Relaxed surfaces of GaAlN2 (Pmc21)

Miller indices refer to the conventional cell with roughly a = 3.2 Å, b = 5.5 Å, c = 5.1 Å. A slab's termination, or an adsorbate's site, needn't be the most stable one. Unless it was free, the lattice is the bulk crystal's, which may come from another functional.

A (113) slab (16 Al, 16 Ga and 32 N atoms), relaxed in r2SCAN with the first 28 atoms held:
64
Lattice="6.282 0 0 1.5588 9.6249 0 0 0 24.4802" pbc="T T F"
N 5.466 0.638 10.072
Ga 0.792 1.737 10.067
Al 3.922 1.73 10.066
N 2.39 0.633 10.151
Ga 2.341 6.927 10.302
Al 5.493 6.932 10.308
N 7.025 7.338 11.331
N 3.949 7.407 11.291
N 3.891 2.948 11.512
Al 2.347 4.04 11.506
Ga 5.5 4.047 11.507
N 0.815 2.943 11.591
Al 3.919 9.242 11.748
Ga 7.049 9.237 11.743
N 0.816 0.092 12.732
N 3.892 0.023 12.771
Ga 3.925 6.358 12.948
Al 7.055 6.351 12.946
N 2.317 5.258 12.953
N 5.523 5.253 13.032
Al 0.786 1.927 13.189
Ga 3.915 1.923 13.183
N 2.318 2.333 14.212
N 5.524 2.402 14.172
N 7.025 7.568 14.393
Ga 2.351 8.668 14.388
Al 5.48 8.661 14.387
N 3.948 7.563 14.472
N 4.697 0.421 7.073
N 3.148 0.505 7.073
N 3.876 5.733 7.199
N 7.105 5.662 7.254
Ga 5.505 6.531 7.385
Al 2.332 6.593 7.396
Al 2.485 2.096 7.639
Ga 5.423 2.057 7.607
N 0.832 2.697 8.255
N 3.918 2.833 8.481
N 2.297 8.084 8.511
Ga 3.995 9.039 8.546
Al 6.945 9.045 8.567
N 5.513 7.893 8.737
Al 0.789 4.607 8.776
Ga 3.927 4.695 8.831
N 2.301 5.026 9.849
N 5.554 5.079 9.824
Ga 2.347 4.246 14.631
Al 5.489 4.25 14.641
N 3.946 4.743 15.599
N 7.029 4.667 15.64
N 3.891 0.269 15.845
N 0.821 0.285 15.935
Al 2.365 1.35 15.88
Ga 5.481 1.386 15.888
Al 3.914 6.58 16.135
Ga 7.044 6.531 16.162
N 2.389 7.025 17.029
Al 0.786 3.477 17.057
Ga 3.918 3.495 17.072
N 5.424 6.984 17.063
N 2.327 2.605 17.253
N 5.517 2.652 17.341
Al 2.037 8.733 17.332
Ga 5.888 8.729 17.421

A (023) slab (32 Al, 32 Ga and 64 N atoms), relaxed in r2SCAN with the first 48 atoms held:
128
Lattice="6.2898 0 0 0 19.2326 0 0 0 25.4595" pbc="T T F"
N 0 2.457 11.29
N 3.145 2.457 11.29
N 1.572 12.047 11.389
N 4.717 12.047 11.389
Al 1.572 5.768 11.537
Al 4.717 5.768 11.537
Ga 0 15.395 11.528
Ga 3.145 15.395 11.528
N 0 6.819 11.568
N 3.145 6.819 11.568
N 1.572 16.536 11.588
N 4.717 16.536 11.588
Ga 0 0.571 11.777
Ga 3.145 0.571 11.777
Al 1.572 10.2 11.772
Al 4.717 10.2 11.772
N 0 9.767 12.73
N 3.145 9.767 12.73
N 1.572 0.124 12.829
N 4.717 0.124 12.829
Ga 0 3.472 12.968
Ga 3.145 3.472 12.968
N 1.572 4.613 13.028
N 4.717 4.613 13.028
Al 1.572 13.078 12.977
Al 4.717 13.078 12.977
N 0 14.129 13.008
N 3.145 14.129 13.008
Ga 0 7.881 13.217
Ga 3.145 7.881 13.217
Al 1.572 17.51 13.212
Al 4.717 17.51 13.212
N 0 17.077 14.17
N 3.145 17.077 14.17
N 1.572 7.434 14.269
N 4.717 7.434 14.269
Al 1.572 1.156 14.417
Al 4.717 1.156 14.417
N 0 2.206 14.448
N 3.145 2.206 14.448
Ga 0 10.782 14.408
Ga 3.145 10.782 14.408
N 1.572 11.923 14.468
N 4.717 11.923 14.468
Al 1.572 5.587 14.652
Al 4.717 5.587 14.652
Ga 0 15.191 14.657
Ga 3.145 15.191 14.657
N 0 19.048 6.899
N 2.388 9.319 7.227
N 3.902 9.319 7.227
N 0 4.095 7.266
N 3.145 4.059 7.252
N 1.558 13.823 7.282
N 4.731 13.824 7.282
Ga 0 12.892 7.429
Ga 3.145 12.951 7.447
Al 1.566 3.263 7.453
Al 4.723 3.263 7.453
Ga 0 17.396 7.647
Al 1.688 7.715 7.722
Al 4.601 7.714 7.722
Ga 3.145 17.651 7.747
N 0 7.199 8.281
Ga 0 0.764 8.532
N 3.145 6.932 8.482
N 1.582 16.714 8.492
N 4.708 16.714 8.491
Ga 3.145 0.766 8.59
Al 1.677 10.437 8.601
Al 4.612 10.437 8.601
N 0 11.312 8.566
N 1.581 1.891 8.697
N 4.709 1.891 8.697
Ga 0 5.201 8.827
N 3.145 11.545 8.761
Al 1.575 14.868 8.829
Al 4.715 14.868 8.829
Ga 3.145 5.084 8.885
N 0 14.391 9.815
N 3.145 14.436 9.826
N 1.546 4.739 9.932
N 4.743 4.739 9.932
N 1.58 9.229 10.113
N 4.71 9.228 10.113
Al 1.554 17.709 10.147
Al 4.736 17.709 10.147
N 3.145 18.729 10.134
N 0 18.758 10.127
Ga 0 8.132 10.151
Ga 3.145 8.092 10.166
Al 1.564 2.871 10.347
Al 4.726 2.872 10.348
Ga 0 12.495 10.332
Ga 3.145 12.573 10.387
N 3.147 5.137 15.596
N 6.288 5.133 15.589
N 1.571 14.731 15.69
N 4.719 14.703 15.69
Al 1.572 8.44 15.906
Al 4.718 8.471 15.913
N 3.147 9.494 15.902
N 6.287 9.495 15.902
Ga 3.146 18.075 15.925
Ga 6.288 18.068 15.897
N 1.553 19.201 15.911
N 4.737 19.203 15.912
Ga -0.001 3.254 16.166
Ga 3.145 3.278 16.18
Al 4.717 12.848 16.158
Al 1.572 12.917 16.156
N 3.15 12.442 17.009
N 6.284 12.443 17.01
N 1.555 2.782 17.084
N 4.735 2.784 17.086
Ga 6.285 6.344 17.084
Ga 3.15 6.354 17.092
Al 1.561 15.95 17.088
Al 4.729 15.931 17.078
N 1.57 7.239 17.323
N 4.72 7.263 17.334
N 3.149 16.727 17.284
N 6.286 16.764 17.308
Al 1.813 1.05 17.417
Al 4.476 1.051 17.418
Ga 0.373 10.7 17.421
Ga 2.773 10.699 17.421
N 3.144 0.472 18.451

A (100) slab (8 Al, 8 Ga and 16 N atoms), relaxed in r2SCAN with the first 16 atoms held:
32
Lattice="5.0926 0 0 0 5.4381 0 0 0 24.9471" pbc="T T F"
N 0.583 0.943 10.115
Ga 2.544 0.915 10.115
N 3.13 4.495 10.115
Ga 5.09 4.523 10.115
Al 0 1.817 11.687
N 3.2 1.851 11.687
N 0.653 3.587 11.687
Al 2.546 3.621 11.687
N 0.583 0.943 13.26
Ga 2.544 0.915 13.26
N 3.13 4.495 13.26
Ga 5.09 4.523 13.26
Al 0 1.817 14.832
N 3.2 1.851 14.832
N 0.653 3.587 14.832
Al 2.546 3.621 14.832
N 0.629 0.935 6.996
N 3.175 4.503 6.996
Ga 2.443 0.754 7.156
Ga 4.99 4.684 7.156
Al 0.014 1.827 8.501
N 3.218 1.857 8.524
N 0.672 3.581 8.524
Al 2.56 3.611 8.501
N 0.595 0.939 16.417
N 3.142 4.499 16.417
Ga 2.559 0.907 16.46
Ga 0.013 4.532 16.46
Al 4.993 1.994 17.781
Al 2.447 3.444 17.781
N 3.231 1.844 17.991
N 0.684 3.594 17.991

A (012) slab (20 Al, 20 Ga and 40 N atoms), relaxed in r2SCAN with the first 28 atoms held:
80
Lattice="6.2898 0 0 0 12.0094 0 0 0 25.4701" pbc="T T F"
Ga 0 0.828 10.806
Ga 3.145 0.828 10.806
N 1.572 1.954 11.003
N 4.717 1.954 11.003
N 0 7.106 11.325
N 3.145 7.106 11.325
Ga 0 5.175 11.582
Ga 3.145 5.175 11.582
Al 1.572 10.364 11.967
Al 4.717 10.364 11.967
N 0 11.403 12.124
N 3.145 11.403 12.124
N 1.572 4.605 12.573
N 4.717 4.605 12.573
Al 1.572 2.726 12.732
Al 4.717 2.726 12.732
Ga 0 7.912 13.112
Ga 3.145 7.912 13.112
N 1.572 9.038 13.309
N 4.717 9.038 13.309
N 0 2.181 13.631
N 3.145 2.181 13.631
Ga 0 0.25 13.888
Ga 3.145 0.25 13.888
Al 1.572 5.439 14.273
Al 4.717 5.439 14.273
N 0 6.478 14.43
N 3.145 6.478 14.43
Ga 0 3.445 7.329
N 0 9.201 7.506
N 3.145 9.205 7.512
Al 1.573 8.405 7.645
Al 4.717 8.405 7.645
N 1.516 2.529 7.952
N 4.773 2.529 7.952
Al 1.564 0.822 8.352
Al 4.726 0.822 8.352
Ga 0 5.675 8.36
N 1.55 6.845 8.656
N 4.74 6.845 8.656
Ga 3.145 5.881 8.8
N 0 0.014 8.942
N 3.145 0.048 8.933
Ga 0 10.117 9.217
Ga 3.145 10.13 9.216
Al 1.575 3.298 9.639
Al 4.715 3.298 9.639
N 0 4.341 9.832
N 3.145 4.329 9.819
N 1.574 9.542 10.217
N 4.715 9.542 10.217
Al 1.551 7.669 10.473
Al 4.739 7.669 10.473
N 1.58 11.678 14.853
N 4.71 11.678 14.853
Al 1.574 9.79 15.061
Al 4.716 9.79 15.061
Ga 3.145 3.022 15.371
Ga 0 2.994 15.482
N 1.584 4.082 15.578
N 4.706 4.082 15.578
N 0 9.235 15.92
N 3.145 9.232 15.921
Ga 0 7.295 16.278
Ga 3.145 7.305 16.314
Al 1.521 0.495 16.626
Al 4.769 0.495 16.626
N 0 1.521 16.654
N 3.145 1.484 16.737
N 1.563 6.702 17.076
N 4.727 6.702 17.076
Al 1.561 4.901 17.367
Al 4.729 4.901 17.367
Ga 3.145 10.278 17.538
Ga 0 10.26 17.556
N 1.571 11.133 17.882
N 4.719 11.133 17.882
Ga 3.145 2.638 18.147
N 0 4.215 18.087
N 3.145 4.379 18.241
